Relaxed surfaces of Cd5Ga6O14 (Cmc21)

Miller indices refer to the conventional cell with roughly a = 11.4 Å, b = 11.2 Å, c = 10.3 Å. A slab's termination, or an adsorbate's site, needn't be the most stable one. Unless it was free, the lattice is the bulk crystal's, which may come from another functional.

A (110) slab with Cl added as an adsorbate (Cd10ClGa12O28, net moment 1 μB), relaxed in r2SCAN with the first 30 atoms held:
51
Lattice="8.007 0 0 0 10.2892 0 0 0 22.479" pbc="T T F"
O 0.43 6.589 5.936
O 4.386 6.244 5.999
Cd 6.483 5.765 6.309
O 2.37 8.906 6.254
Ga 3.842 7.873 6.376
Cd 1.742 5.072 6.693
Ga 0.992 7.944 7.049
O 7.701 4.073 7.295
O 4.897 9.017 7.301
O 3.256 3.926 7.559
Ga 7.941 2.413 7.836
O 1.507 1.566 7.895
O 7.905 9.01 8.027
Cd 3.107 10.193 8.064
O 2.117 6.918 8.229
O 6.245 6.524 8.389
Ga 6.243 8.356 8.387
Cd 4.217 5.625 8.566
Ga 2.548 2.791 8.821
O 6.949 1.695 9.112
O 3.861 1.648 9.483
Cd 7.565 5.118 9.743
O 2.24 9.362 9.907
Ga 5.504 2.391 9.975
O 1.772 3.944 9.972
Ga 2.098 7.536 10.004
O 5.831 9.089 10.007
O 5.362 4.217 10.072
Cd 0.038 10.263 10.236
O 3.741 6.792 10.496
O 0.615 6.829 10.774
Ga 5.019 7.965 11.18
Cd 3.326 0.413 11.364
O 1.34 1.431 11.465
Ga 1.39 3.285 11.624
O 5.465 1.8 11.773
O 7.715 3.886 11.964
Cd 4.59 5.107 11.985
O 6.091 6.769 12.079
Ga 7.815 7.38 12.336
O 4.303 9.091 12.432
O 7.837 9.263 12.356
O 2.798 3.871 12.637
Ga 6.65 2.809 12.944
Cd 5.932 10.185 13.143
Cd 1.135 0.441 13.5
Ga 3.829 2.669 13.502
O 3.214 1.037 13.782
O 5.276 3.71 13.776
O 7.229 1.38 13.965
Cl 0.821 6.819 14.165

A (110) slab with Cl added as an adsorbate (Cd10ClGa12O28, net moment 1 μB), relaxed in r2SCAN with the first 30 atoms held:
51
Lattice="8.007 0 0 0 10.2892 0 0 0 22.479" pbc="T T F"
O 0.43 6.589 5.936
O 4.386 6.244 5.999
Cd 6.483 5.765 6.309
O 2.37 8.906 6.254
Ga 3.842 7.873 6.376
Cd 1.742 5.072 6.693
Ga 0.992 7.944 7.049
O 7.701 4.073 7.295
O 4.897 9.017 7.301
O 3.256 3.926 7.559
Ga 7.941 2.413 7.836
O 1.507 1.566 7.895
O 7.905 9.01 8.027
Cd 3.107 10.193 8.064
O 2.117 6.918 8.229
O 6.245 6.524 8.389
Ga 6.243 8.356 8.387
Cd 4.217 5.625 8.566
Ga 2.548 2.791 8.821
O 6.949 1.695 9.112
O 3.861 1.648 9.483
Cd 7.565 5.118 9.743
O 2.24 9.362 9.907
Ga 5.504 2.391 9.975
O 1.772 3.944 9.972
Ga 2.098 7.536 10.004
O 5.831 9.089 10.007
O 5.362 4.217 10.072
Cd 0.038 10.263 10.236
O 3.741 6.792 10.496
O 0.616 6.825 10.765
Ga 5.029 7.953 11.164
Cd 3.26 0.351 11.388
O 1.353 1.434 11.439
Ga 1.426 3.295 11.625
O 5.396 1.868 11.831
O 7.749 3.872 11.975
Cd 4.635 5.12 11.999
O 6.105 6.798 12.104
Ga 7.841 7.406 12.328
O 7.873 9.275 12.329
O 4.306 9.081 12.416
O 2.862 3.844 12.595
Ga 6.717 2.831 13.017
Cd 5.959 10.178 13.143
Ga 3.983 2.6 13.275
Cd 1.114 0.447 13.517
O 3.235 1.002 13.634
O 5.313 3.728 13.787
O 7.249 1.385 13.995
Cl 0.852 6.831 14.152
